Relaxed point defects in LiSiAlC2 (P21/c)

Each is one defect in a periodic cell, named by the atoms that it adds and removes. Nearby atoms may have rearranged, and its site needn't be the most stable one. Unless it was free, the lattice is the bulk crystal's, which may come from another functional.

One interstitial Al atom (Al17C32Li16Si16, charge +2, atomic moments summing to 0.4 μB), loosely relaxed in r2SCAN:
81
Lattice="-5.7998 -6.5648 5.5903 5.7998 -6.5648 -5.5903 5.8211 -6.5648 5.652" pbc="T T T"
Si 3.692 -7.379 -3.256
C 4.129 -5.778 -2.42
Al 7.69 -9.016 -2.284
C 4.127 -8.899 -2.275
Li 5.866 -7.178 -1.489
Li 5.888 -10.823 -1.43
Al 9.606 -12.342 -0.457
C 7.413 -12.241 -0.514
Si 4.199 -8.921 -0.471
Al 3.896 -5.679 -0.481
C 1.733 -5.637 -0.497
Al 3.886 -12.274 -0.424
C 1.662 -12.118 -0.448
C 1.746 -2.47 -0.382
C 7.458 -9.055 -0.328
C 1.274 -9.057 -0.224
C 4.134 -10.503 0.424
Li 0.044 -10.909 0.548
Si 7.816 -10.703 0.484
Si 2.178 -10.536 0.481
Al 2.112 -7.355 0.494
C 4.231 -7.399 0.522
Si 2.069 -4.084 0.461
Li -0.017 -2.502 1.263
Li 5.935 -9.218 1.413
Al 0.001 -8.458 1.394
Li 0.056 -5.626 1.446
Li 5.822 -12.367 1.612
Li -0.033 -12.806 1.724
C 1.735 -10.666 2.318
C 7.435 -10.716 2.336
Al -1.953 -10.603 2.309
C 1.638 -4.157 2.291
Al -1.97 -4.02 2.343
Si 3.753 -13.949 2.401
Al 3.911 -10.601 2.395
Si 4.262 -7.377 2.352
Si -2.132 -7.31 2.386
C 1.351 -7.303 2.351
C 1.717 -13.822 2.454
C 7.531 -13.85 2.486
Si 1.992 -5.78 3.213
C 4.012 -5.8 3.188
C -1.736 -5.735 3.23
C 4.128 -12.35 3.257
Si 2.098 -12.215 3.299
Si 7.874 -12.24 3.327
Al 7.745 -9.023 3.331
C -1.615 -8.884 3.275
Al 2.041 -8.929 3.26
C 4.112 -15.493 3.368
C 4.212 -8.901 3.364
Al 7.766 -15.547 3.497
Li 5.758 -17.039 3.971
Li -0.031 -7.316 4.135
Li 5.812 -13.934 4.217
Li 0.126 -10.534 4.259
Li 5.835 -10.69 4.355
Li 5.892 -7.391 4.376
C 1.689 -12.192 5.145
Si 3.692 -15.533 5.18
Al 3.865 -12.319 5.208
C 1.765 -9.056 5.212
Si 3.771 -8.957 5.199
Si -2.008 -8.944 5.154
C 3.96 -17.156 6.002
C -1.657 -10.534 6.017
Si 2.089 -10.629 6.113
C 4.123 -10.563 6.056
Al -3.799 -7.287 6.098
Al 1.896 -7.339 6.112
C 4.203 -14.028 6.217
Al 1.829 -13.885 6.153
C -1.639 -7.402 6.154
C 4.193 -7.427 6.173
Li 0.058 -12.01 7.037
Li -0.008 -9.023 7.031
Al -2.033 -10.601 7.943
C 1.649 -10.651 7.963
C 1.725 -13.814 8.102
Si 2.044 -12.189 8.958

One interstitial Si atom (Al16C32Li16Si17, charge +4), relaxed in r2SCAN:
81
Lattice="-5.7998 -6.5648 5.5903 5.7998 -6.5648 -5.5903 5.8211 -6.5648 5.652" pbc="T T T"
Si 3.641 -7.42 -3.242
C 3.996 -5.798 -2.42
Al 7.724 -9.036 -2.27
C 4.139 -8.948 -2.265
Li 5.834 -10.666 -1.759
Li 5.921 -7.098 -1.493
Al 4.481 -12.392 -0.47
C 7.285 -12.251 -0.473
Si 4.231 -8.94 -0.472
C 1.632 -5.686 -0.479
Al 3.803 -5.749 -0.467
Al 9.611 -12.292 -0.373
C 1.503 -12.063 -0.439
C 1.702 -2.508 -0.37
C 1.454 -9.251 -0.281
C 7.513 -9.123 -0.296
Si 0.398 -10.668 0.442
C 4.402 -10.568 0.392
Si 2.573 -10.683 0.485
Si 7.252 -10.715 0.528
Al 1.959 -7.442 0.451
C 4.154 -7.447 0.536
Si 2.045 -4.124 0.49
Li 0 -2.438 1.302
Li 0.02 -5.717 1.388
Li -0.068 -8.509 1.598
Li 5.861 -8.481 1.569
Li -0.074 -12.817 1.682
Li 5.815 -12.867 1.787
C 1.504 -10.771 2.088
Al -1.827 -10.637 2.309
C 1.603 -4.18 2.316
Al -2.007 -4.071 2.292
Si 3.703 -14.004 2.381
C 1.707 -13.869 2.41
C 7.09 -10.775 2.365
Al 4.744 -10.642 2.396
Si -2.135 -7.378 2.358
C 1.722 -7.361 2.413
Si 3.718 -7.393 2.389
C 7.491 -13.929 2.495
C 4.086 -12.351 3.156
Si 2.103 -12.216 3.18
Al 2.078 -9.181 3.177
C -1.76 -5.788 3.233
Si 7.779 -12.286 3.337
Al 7.708 -9.065 3.329
C -1.719 -8.953 3.297
C 4.198 -8.956 3.316
C 4.026 -5.793 3.266
Si 2.001 -5.743 3.276
Al 7.733 -15.659 3.434
C 4.101 -15.537 3.376
Li 5.714 -17.307 3.728
Li 0.161 -7.763 4.094
Li 5.732 -7.366 4.198
Li 5.709 -14.061 4.262
Li 0.052 -10.633 4.406
Li 5.904 -10.586 4.692
C 1.659 -12.205 5.037
Al 3.867 -12.318 5.118
C 1.716 -9.118 5.145
Si -2.089 -9.005 5.145
Si 3.744 -15.601 5.221
Si 3.75 -8.995 5.155
C 4.411 -17.154 6.043
C -1.727 -10.595 6.014
C 4.111 -10.587 6.017
Al -3.801 -7.268 6.033
Al 1.988 -13.87 6.089
Si 2.069 -10.69 6.055
C -1.646 -7.464 6.135
Al 1.926 -7.409 6.099
C 4.111 -14.015 6.167
C 4.088 -7.446 6.17
Li 0.032 -12.21 7.029
Li -0.037 -9.131 6.959
C 1.663 -10.728 7.908
Al -2.06 -10.638 7.94
C 1.68 -13.842 8.066
Si 2.057 -12.238 8.966

One interstitial Si atom (Al16C32Li16Si17, charge +3, atomic moments summing to 0.4 μB), loosely relaxed in r2SCAN:
81
Lattice="-5.7998 -6.5648 5.5903 5.7998 -6.5648 -5.5903 5.8211 -6.5648 5.652" pbc="T T T"
Si 3.624 -7.437 -3.245
C 3.983 -5.812 -2.417
C 4.061 -8.963 -2.298
Al 7.716 -9.035 -2.238
Li 5.815 -10.732 -1.759
Li 5.937 -7.029 -1.513
Al 4.343 -12.375 -0.453
C 7.334 -12.248 -0.463
Si 4.516 -8.896 -0.517
Al 3.786 -5.756 -0.46
C 1.61 -5.69 -0.479
Al 9.599 -12.291 -0.372
C 1.524 -12.064 -0.44
C 1.688 -2.51 -0.371
C 1.414 -9.251 -0.284
C 7.635 -9.149 -0.268
C 4.418 -10.558 0.381
Al 1.988 -7.463 0.447
Si 0.42 -10.694 0.456
Si 7.272 -10.717 0.535
Si 2.596 -10.598 0.46
C 4.107 -7.429 0.547
Si 2.03 -4.128 0.493
Li -0.023 -2.455 1.338
Li 0.036 -5.762 1.37
Li -0.049 -8.513 1.575
Li 5.841 -8.449 1.588
Li -0.105 -12.841 1.666
Li 5.811 -12.833 1.747
C 1.52 -10.76 2.081
Al -1.817 -10.649 2.312
C 1.599 -4.175 2.325
Al -2.023 -4.074 2.285
Si 3.709 -14.009 2.388
C 1.703 -13.87 2.42
C 7.083 -10.775 2.369
Al 4.733 -10.636 2.379
Si -2.133 -7.382 2.354
C 1.697 -7.355 2.42
Si 3.706 -7.383 2.378
C 7.46 -13.926 2.491
C 4.087 -12.35 3.151
Si 2.113 -12.207 3.168
Al 2.062 -9.168 3.181
C -1.774 -5.793 3.228
Si 7.762 -12.29 3.337
Al 7.707 -9.072 3.323
C -1.731 -8.96 3.298
C 4.186 -8.951 3.312
C 4.021 -5.79 3.265
Si 2.005 -5.743 3.281
Al 7.764 -15.662 3.446
C 4.122 -15.536 3.374
Li 5.723 -17.278 3.745
Li 0.135 -7.723 4.109
Li 5.722 -7.37 4.203
Li 5.757 -14.067 4.252
Li 0.041 -10.616 4.435
Li 5.901 -10.589 4.673
C 1.661 -12.211 5.03
Al 3.876 -12.324 5.114
C 1.705 -9.121 5.149
Si -2.103 -9.007 5.148
Si 3.787 -15.615 5.233
Si 3.743 -8.997 5.152
C -1.745 -10.594 6.012
C 4.097 -10.592 6.009
Al -3.815 -7.275 6.044
C 4.439 -17.178 6.056
Al 1.998 -13.887 6.078
Si 2.06 -10.698 6.054
C -1.661 -7.469 6.135
Al 1.923 -7.41 6.1
C 4.138 -14.009 6.171
C 4.082 -7.449 6.164
Li 0.01 -12.23 7.035
Li -0.026 -9.112 7.009
C 1.638 -10.738 7.902
Al -2.061 -10.633 7.942
C 1.677 -13.85 8.057
Si 2.039 -12.242 8.953

C in place of one Li atom (Al16C33Li15Si16, charge +1), loosely relaxed in r2SCAN:
80
Lattice="-5.7998 -6.5648 5.5903 5.7998 -6.5648 -5.5903 5.8211 -6.5648 5.652" pbc="T T T"
Si 3.888 -7.374 -3.336
C 4.762 -5.774 -2.541
Al 7.785 -9.082 -2.345
C 4.151 -8.929 -2.258
Li 5.843 -7.558 -1.401
Li 5.801 -10.71 -1.328
C 1.764 -5.651 -0.577
Al 3.965 -5.736 -0.572
C 7.44 -12.258 -0.461
C 1.629 -12.228 -0.541
Al 3.705 -12.472 -0.4
C 1.682 -9.081 -0.388
C 7.471 -9.083 -0.395
Si 3.723 -9.011 -0.435
Al 9.657 -12.418 -0.345
C 1.765 -2.48 -0.334
Si 2.147 -4.097 0.449
Si 1.976 -10.715 0.463
Si 7.87 -10.688 0.459
C 3.99 -10.634 0.461
C 4.146 -7.45 0.509
Al 1.982 -7.337 0.454
Al 0.77 -13.431 0.804
Li 5.667 -12.075 1.2
Li -0.052 -8.929 1.289
Li 5.888 -8.835 1.317
Li 0.068 -2.718 1.268
Li 0.054 -5.729 1.557
C 0.093 -11.959 2.184
Si 3.811 -14.006 2.264
C 1.205 -10.903 2.293
C 7.486 -10.729 2.32
Al -1.912 -10.619 2.304
Si -2.082 -7.41 2.311
C 1.689 -4.228 2.282
Al -1.937 -4.073 2.347
C 1.884 -13.926 2.384
C 7.707 -13.819 2.414
Al 4.112 -10.622 2.391
Si 3.711 -7.423 2.352
C 1.68 -7.345 2.403
C 4.1 -12.367 3.197
C -1.734 -5.827 3.211
Al 7.812 -15.591 3.307
C 4.207 -15.545 3.329
Si 2.116 -12.363 3.319
Si 7.488 -12.256 3.277
Al 1.881 -9.101 3.313
C 4.074 -8.969 3.348
C -1.668 -8.933 3.32
C 4.08 -5.869 3.263
Si 2.062 -5.757 3.307
Al 7.804 -9.027 3.38
Li -0.162 -7.298 3.925
Li 5.801 -7.346 4.012
Li 5.808 -17.242 4.318
Li 5.723 -14.188 4.3
Li 0.04 -10.602 4.424
Li 5.865 -10.449 4.535
Si 3.736 -15.578 5.141
C 1.718 -12.208 5.121
Al 3.925 -12.314 5.167
Si -2.05 -8.907 5.204
Si 3.765 -8.936 5.231
C 1.799 -9.071 5.281
C 4.017 -17.16 6.006
C -1.667 -10.591 6.006
C 4.168 -10.58 6.05
C 4.166 -14.036 6.128
Al 1.991 -13.907 6.067
Si 2.125 -10.691 6.105
C -1.183 -7.472 6.138
Al 1.247 -7.385 6.113
C 4.556 -7.499 6.152
Li -0.087 -9.362 7.026
Li 0.051 -12.337 7.075
C 1.685 -10.729 7.914
C 1.699 -13.882 8.012
Al -1.946 -10.706 7.969
Si 2.058 -12.28 8.892

C in place of one Li atom (Al16C33Li15Si16, charge +3), loosely relaxed in r2SCAN:
80
Lattice="-5.7998 -6.5648 5.5903 5.7998 -6.5648 -5.5903 5.8211 -6.5648 5.652" pbc="T T T"
Si 3.912 -7.433 -3.375
C 4.769 -5.723 -2.52
Al 7.795 -9.073 -2.353
C 4.177 -8.934 -2.26
Li 5.826 -10.717 -1.394
Li 5.842 -7.622 -1.339
C 1.774 -5.639 -0.593
C 1.616 -12.283 -0.54
C 7.439 -12.267 -0.471
Al 3.924 -5.747 -0.523
Al 3.717 -12.475 -0.412
C 1.663 -9.103 -0.4
C 7.473 -9.081 -0.407
Si 3.709 -9.027 -0.435
Al 9.678 -12.425 -0.342
C 1.765 -2.463 -0.319
Si 1.951 -10.745 0.414
Si 7.862 -10.691 0.432
Al 1.958 -7.346 0.433
C 3.933 -10.651 0.474
C 4.138 -7.462 0.485
Si 2.135 -4.097 0.465
Li 5.681 -12.076 1.141
Li -0.065 -8.879 1.281
Li 5.893 -8.821 1.31
Li -0.019 -2.823 1.403
Li 0.029 -5.746 1.577
Si 3.82 -14.009 2.253
C 1.865 -13.918 2.345
C 1.174 -10.91 2.322
C 7.472 -10.715 2.309
Al -1.983 -10.548 2.273
Si -2.088 -7.404 2.312
Si 3.708 -7.417 2.321
C 1.679 -4.226 2.282
Al -1.965 -4.088 2.348
C 7.771 -13.806 2.397
Al 4.156 -10.634 2.395
C 1.677 -7.343 2.381
C 0.033 -11.608 2.624
C 4.096 -12.379 3.201
C -1.737 -5.827 3.21
Al 7.8 -15.583 3.297
C 4.207 -15.545 3.32
Si 2.132 -12.42 3.335
Si 7.49 -12.248 3.259
Al 1.946 -9.043 3.327
C 4.07 -8.967 3.333
C -1.688 -8.918 3.328
C 4.072 -5.875 3.255
Si 2.064 -5.758 3.303
Al 7.77 -9.001 3.377
Li -0.16 -7.287 3.925
Li 5.712 -7.236 3.884
Li 5.785 -17.231 4.304
Li 5.681 -14.176 4.295
Li 5.867 -10.488 4.564
Li 0.029 -10.431 4.592
Si 3.735 -15.582 5.137
C 1.724 -12.22 5.122
Al 3.93 -12.322 5.178
Si -2.032 -8.901 5.197
Si 3.793 -8.944 5.23
C 1.811 -9.077 5.274
C 4.02 -17.168 6.001
C -1.679 -10.59 5.999
C 4.169 -14.043 6.133
Al 1.999 -13.914 6.069
Si 2.141 -10.698 6.096
C 4.174 -10.586 6.053
C -1.177 -7.475 6.133
C 4.631 -7.506 6.144
Al 1.266 -7.389 6.103
Al -4.749 -7.306 6.125
Li 0.087 -12.31 7.042
Li -0.1 -9.336 7.087
C 1.692 -10.724 7.909
C 1.679 -13.874 8.006
Al -1.948 -10.71 7.971
Si 2.053 -12.282 8.885

C in place of one Li atom (Al16C33Li15Si16, charge -1), loosely relaxed in r2SCAN:
80
Lattice="-5.7998 -6.5648 5.5903 5.7998 -6.5648 -5.5903 5.8211 -6.5648 5.652" pbc="T T T"
Si 3.758 -7.627 -3.387
C 4.042 -6.04 -2.544
C 4.17 -9.039 -2.287
Al 7.789 -9.035 -2.326
Li 5.848 -10.694 -1.332
Li 5.755 -7.7 -1.333
C 1.653 -12.204 -0.551
Al 3.843 -12.326 -0.461
C 7.517 -12.224 -0.502
Si 3.734 -9.035 -0.462
C 1.781 -5.635 -0.55
Al 9.793 -12.349 -0.399
C 1.714 -9.085 -0.407
C 7.504 -9.105 -0.377
Al 3.939 -5.685 -0.428
C 1.69 -2.483 -0.376
C 4.093 -10.599 0.415
Al 1.998 -7.328 0.435
Si 2.037 -10.703 0.466
Si 7.926 -10.692 0.484
C 4.184 -7.454 0.476
Si 2.087 -4.09 0.463
Li 0.032 -8.949 1.219
Li -0.003 -2.598 1.2
Li 5.744 -9.137 1.36
Li -0.012 -5.76 1.43
Li 5.827 -12.34 1.5
C 1.722 -10.729 2.272
C 7.571 -10.743 2.315
Al -1.81 -10.563 2.347
Si -2.067 -7.392 2.316
Si 3.791 -7.42 2.329
C 1.681 -4.177 2.283
Al -1.955 -4.12 2.282
C 7.575 -13.923 2.396
Si 3.744 -13.835 2.422
Al 3.824 -10.766 2.386
C 1.751 -7.297 2.382
C 1.76 -13.833 2.472
C 4.516 -12.387 3.215
Si 1.242 -12.237 3.247
Al 1.969 -9.054 3.238
C -1.691 -5.82 3.181
C 4.143 -5.817 3.206
Al 7.73 -15.651 3.303
C 4.159 -15.48 3.345
Si 7.871 -12.297 3.259
Al 7.775 -9.053 3.32
C 4.17 -8.979 3.284
Si 2.112 -5.709 3.265
C -0.595 -11.918 3.403
C -1.675 -8.871 3.355
Li 5.776 -13.906 4.085
Li 5.797 -7.47 4.14
Li -0.039 -7.312 4.075
Li 5.821 -10.857 4.201
Li 5.855 -17.206 4.382
Li -0.122 -10.211 4.484
Al 3.805 -12.346 5.017
C 1.687 -12.239 5.09
Si 3.77 -9.054 5.097
Si 3.777 -15.545 5.164
C 1.708 -9.11 5.181
Si -2.112 -8.884 5.19
C 4.134 -17.137 6.033
C 4.102 -10.629 5.989
C -1.714 -10.505 6.019
Al 1.975 -7.367 6.028
C 4.151 -14.011 6.143
Al 1.949 -13.926 6.082
Si 2.047 -10.704 6.056
C 4.184 -7.546 6.069
Al -3.984 -7.273 6.124
C -1.658 -7.398 6.161
Li -0.086 -8.858 6.998
Li 0.106 -12.336 7.162
C 1.677 -10.76 7.893
C 1.712 -13.876 8.03
Al -1.887 -10.611 7.956
Si 2.068 -12.284 8.893

C in place of one Li atom (Al16C33Li15Si16, charge -3), loosely relaxed in r2SCAN:
80
Lattice="-5.7998 -6.5648 5.5903 5.7998 -6.5648 -5.5903 5.8211 -6.5648 5.652" pbc="T T T"
Si 3.697 -7.531 -3.393
C 3.9 -6.004 -2.538
C 4.151 -9.005 -2.314
Al 7.796 -8.995 -2.322
Li 5.945 -10.412 -1.439
Li 5.662 -7.533 -1.379
C 1.196 -12.19 -0.564
Al 4.597 -12.318 -0.462
C 7.05 -12.218 -0.518
Si 3.71 -9.021 -0.473
Al 4.006 -5.684 -0.496
C 1.674 -5.615 -0.525
Al 10.554 -12.345 -0.367
C 1.703 -9.071 -0.429
C 7.515 -9.124 -0.365
C 1.684 -2.469 -0.406
C 4.009 -10.635 0.336
Si 2.011 -10.758 0.411
Al 2.015 -7.296 0.43
Si 7.853 -10.773 0.506
C 4.149 -7.45 0.503
Si 2.051 -4.091 0.463
Li 0.082 -8.85 1.223
Li -0.015 -2.505 1.246
Li 0.02 -5.702 1.304
Li 5.768 -9.139 1.424
Li 5.988 -12.402 1.747
C 1.772 -10.757 2.238
Al 3.823 -10.798 2.334
C 7.357 -10.771 2.305
Si -2.102 -7.413 2.328
C 1.636 -4.162 2.311
Al -1.969 -4.133 2.309
C 7.514 -13.913 2.353
C 1.751 -13.819 2.448
Si 3.728 -13.823 2.428
Al -1.564 -10.711 2.359
Si 3.759 -7.408 2.364
C 1.716 -7.317 2.393
C 4.508 -12.397 3.221
Al 2.014 -9.109 3.216
C -1.798 -5.845 3.243
Al 7.774 -15.617 3.271
Si 7.902 -12.277 3.275
Si 1.188 -12.216 3.25
Al 7.832 -9.145 3.27
C 4.161 -8.991 3.281
C -1.681 -8.932 3.332
C 4.038 -5.814 3.288
Si 2.026 -5.715 3.335
C 4.138 -15.485 3.363
C -0.59 -11.951 3.573
Li 0.085 -7.588 3.922
Li 5.801 -13.885 4.108
Li 5.837 -10.876 4.132
Li 5.914 -7.777 4.088
Li 5.882 -16.91 4.229
Li -0.124 -10.287 4.608
Al 3.812 -12.347 5.027
C 1.77 -12.24 5.089
Si 3.766 -9.046 5.107
Si 3.737 -15.581 5.198
C 1.711 -9.11 5.173
Si -2.137 -8.901 5.185
C 4.054 -17.219 6.033
C 4.11 -10.615 6.014
C 4.135 -7.503 6.046
Al 1.996 -7.292 5.966
Al 1.941 -13.924 6.083
Si 2.073 -10.711 6.067
C -1.774 -10.501 6.054
C -1.727 -7.371 6.14
Al -3.898 -7.204 6.076
C 4.156 -14.038 6.164
Li -0.08 -8.828 7.022
Li 0.095 -12.327 7.166
C 1.67 -10.765 7.911
C 1.695 -13.907 8.04
Al -1.968 -10.629 7.981
Si 2.018 -12.306 8.971

C in place of one Li atom (Al16C33Li15Si16, charge +2, atomic moments summing to 0.5 μB), loosely relaxed in r2SCAN:
80
Lattice="-5.7998 -6.5648 5.5903 5.7998 -6.5648 -5.5903 5.8211 -6.5648 5.652" pbc="T T T"
Si 3.927 -7.384 -3.361
C 4.756 -5.753 -2.507
Al 7.787 -9.069 -2.347
C 4.17 -8.93 -2.264
Li 5.812 -10.704 -1.36
Li 5.839 -7.573 -1.373
C 1.754 -5.635 -0.578
C 1.625 -12.275 -0.543
C 7.442 -12.257 -0.461
Al 3.937 -5.744 -0.54
Al 3.72 -12.466 -0.41
C 1.671 -9.1 -0.396
C 7.471 -9.078 -0.401
Si 3.712 -9.021 -0.438
Al 9.691 -12.421 -0.339
C 1.762 -2.456 -0.317
Si 1.949 -10.748 0.445
Si 7.871 -10.685 0.445
Al 1.962 -7.344 0.444
C 3.959 -10.642 0.468
C 4.132 -7.459 0.501
Si 2.135 -4.093 0.47
Li 5.678 -12.068 1.165
Li -0.059 -8.904 1.288
Li 5.879 -8.827 1.307
Li -0.019 -2.813 1.385
Li 0.035 -5.745 1.57
Si 3.815 -14.003 2.261
C 1.194 -10.892 2.306
C 7.483 -10.72 2.319
Al -1.958 -10.582 2.291
Si -2.087 -7.406 2.311
Si 3.698 -7.417 2.335
C 1.678 -4.222 2.29
C 1.866 -13.915 2.353
C 7.753 -13.807 2.406
Al 4.128 -10.622 2.392
C 1.676 -7.34 2.396
Al -1.962 -4.085 2.351
C 0.04 -11.714 2.46
C 4.09 -12.368 3.198
C -1.735 -5.829 3.21
Al 7.814 -15.579 3.3
C 4.204 -15.538 3.328
Si 2.115 -12.385 3.316
Si 7.495 -12.251 3.273
Al 1.917 -9.07 3.327
C 4.079 -8.96 3.341
C -1.686 -8.924 3.327
C 4.074 -5.867 3.258
Si 2.063 -5.754 3.311
Al 7.782 -9.008 3.378
Li -0.157 -7.295 3.934
Li 5.709 -7.277 3.89
Li 5.806 -17.232 4.31
Li 5.703 -14.181 4.295
Li 0.042 -10.556 4.494
Li 5.856 -10.479 4.546
Si 3.735 -15.578 5.142
C 1.718 -12.213 5.116
Al 3.923 -12.318 5.171
Si -2.024 -8.904 5.201
Si 3.79 -8.936 5.233
C 1.812 -9.069 5.285
C 4.02 -17.162 6.006
C -1.682 -10.587 6.006
C 4.168 -14.038 6.132
Al 1.993 -13.908 6.068
Si 2.136 -10.693 6.1
C 4.17 -10.584 6.053
C -1.184 -7.471 6.136
C 4.625 -7.507 6.141
Al 1.275 -7.38 6.113
Al -4.769 -7.277 6.142
Li -0.087 -9.346 7.046
Li 0.065 -12.323 7.055
C 1.69 -10.724 7.913
C 1.684 -13.877 8.007
Al -1.948 -10.7 7.975
Si 2.053 -12.283 8.886

C in place of one Li atom (Al16C33Li15Si16, charge -2, atomic moments summing to 0.5 μB), loosely relaxed in r2SCAN:
80
Lattice="-5.7998 -6.5648 5.5903 5.7998 -6.5648 -5.5903 5.8211 -6.5648 5.652" pbc="T T T"
Si 3.73 -7.578 -3.41
C 3.966 -6.039 -2.537
C 4.156 -9.022 -2.306
Al 7.804 -8.998 -2.328
Li 5.947 -10.44 -1.472
Li 5.695 -7.607 -1.354
C 1.191 -12.188 -0.562
Al 4.565 -12.313 -0.457
C 7.063 -12.218 -0.519
Si 3.708 -9.03 -0.468
Al 3.971 -5.673 -0.46
C 1.738 -5.623 -0.526
Al 10.569 -12.339 -0.366
C 1.7 -9.074 -0.425
C 7.503 -9.12 -0.372
C 1.687 -2.469 -0.393
Si 1.992 -10.758 0.417
C 3.997 -10.636 0.357
Al 2.011 -7.313 0.441
Si 7.871 -10.773 0.465
C 4.163 -7.451 0.495
Si 2.068 -4.083 0.471
Li 0.013 -2.524 1.233
Li 0.063 -8.878 1.254
Li 0.005 -5.718 1.337
Li 5.755 -9.125 1.405
Li 5.993 -12.4 1.732
C 1.735 -10.749 2.248
Al 3.803 -10.797 2.344
C 7.497 -10.775 2.309
Al -1.745 -10.649 2.338
Si -2.105 -7.399 2.332
C 1.65 -4.166 2.306
Al -1.982 -4.135 2.304
C 7.55 -13.912 2.359
Si 3.733 -13.822 2.428
Si 3.768 -7.407 2.36
C 1.724 -7.314 2.395
C 1.753 -13.819 2.451
C 4.512 -12.39 3.224
Si 1.2 -12.225 3.246
Al 2.008 -9.098 3.22
C -1.805 -5.833 3.245
Al 7.771 -15.619 3.277
Si 7.907 -12.304 3.284
Al 7.817 -9.11 3.294
C 4.164 -8.997 3.276
C -1.679 -8.907 3.341
C 4.05 -5.816 3.288
Si 2.043 -5.717 3.335
C 4.142 -15.48 3.361
C -0.613 -11.933 3.499
Li 0.091 -7.566 3.945
Li 5.772 -13.907 4.125
Li 5.892 -7.755 4.103
Li 5.879 -16.909 4.219
Li 5.829 -10.874 4.154
Li -0.124 -10.263 4.552
Al 3.791 -12.346 5.026
C 1.719 -12.239 5.092
Si 3.763 -9.052 5.102
Si 3.737 -15.573 5.192
C 1.712 -9.102 5.174
Si -2.127 -8.891 5.189
C 4.055 -17.213 6.011
C 4.096 -10.624 6.009
C 4.153 -7.509 6.037
Al 2.01 -7.29 5.964
Al 1.934 -13.928 6.089
Si 2.051 -10.704 6.068
C -1.746 -10.494 6.052
C -1.728 -7.367 6.146
Al -3.902 -7.199 6.079
C 4.143 -14.029 6.163
Li -0.074 -8.847 7.012
Li 0.102 -12.321 7.162
C 1.655 -10.757 7.911
C 1.688 -13.9 8.043
Al -1.949 -10.629 7.983
Si 2.01 -12.298 8.971

C in place of one Al atom (Al15C33Li16Si16, charge +1), loosely relaxed in r2SCAN:
80
Lattice="-5.7998 -6.5648 5.5903 5.7998 -6.5648 -5.5903 5.8211 -6.5648 5.652" pbc="T T T"
Si 3.744 -7.411 -3.289
C 4.056 -5.805 -2.416
Al 7.714 -9.066 -2.292
C 4.171 -8.936 -2.31
Li 5.803 -7.322 -1.519
Li 5.882 -10.842 -1.441
C 7.471 -12.27 -0.478
C 1.634 -12.147 -0.461
Si 3.772 -8.988 -0.503
Al 3.883 -5.774 -0.459
C 1.647 -5.737 -0.478
Al 3.851 -12.315 -0.435
Al 9.653 -12.312 -0.405
C 1.709 -9.067 -0.435
C 1.712 -2.55 -0.36
C 7.481 -9.108 -0.336
C 4.086 -10.562 0.44
Si 7.83 -10.717 0.519
Si 2.103 -10.577 0.522
C 4.19 -7.477 0.527
Si 2.053 -4.17 0.478
Al 2.023 -7.427 0.559
Li 5.746 -9.13 1.023
Li -0.026 -2.435 1.307
Li -0.082 -5.705 1.449
Li 5.889 -12.449 1.49
Li -0.111 -12.315 1.474
Li -0.09 -8.988 1.523
C 1.654 -4.32 2.317
Al -1.943 -4.05 2.285
Si 3.717 -13.95 2.373
C 7.53 -13.91 2.366
C 1.693 -13.792 2.436
C 7.426 -10.758 2.355
Al 4.043 -10.553 2.413
Al -2.077 -10.549 2.394
Si -2.117 -7.463 2.421
Si 3.988 -7.531 2.387
C 1.816 -10.399 2.504
C 1.928 -7.74 2.598
C 4.09 -12.347 3.233
C 4.102 -5.877 3.222
C -1.728 -5.787 3.198
Al 7.762 -15.61 3.277
Si 7.861 -12.325 3.302
Si 2.093 -12.188 3.332
C 1.778 -9.1 3.287
C 4.786 -8.94 3.344
Si 2.117 -5.889 3.322
C 4.084 -15.515 3.353
Al 6.998 -9.035 3.355
C -1.489 -8.933 3.35
Li -0.029 -10.489 4.218
Li -0.067 -7.477 4.167
Li 5.82 -6.993 4.194
Li 5.831 -14.039 4.315
Li 5.815 -10.989 4.424
Li 5.849 -17.124 4.484
C 1.918 -9.101 4.795
Si 3.999 -8.989 5.042
C 1.66 -12.235 5.127
Si -2.109 -9.004 5.096
Si 3.713 -15.566 5.208
Al 3.842 -12.388 5.189
Si 2.13 -10.663 5.96
C -1.709 -10.596 6.012
C 4.139 -10.587 5.984
Al 2.022 -7.428 5.99
C 4.076 -17.157 6.074
C -1.678 -7.459 6.132
C 4.19 -7.474 6.126
Al -3.87 -7.335 6.071
C 4.123 -14.043 6.207
Al 1.912 -13.929 6.159
Li 0.093 -12.137 7.006
Li -0.18 -9.001 7.082
C 1.699 -10.678 7.814
Al -1.973 -10.684 7.964
C 1.73 -13.853 8.117
Si 2.082 -12.207 8.893
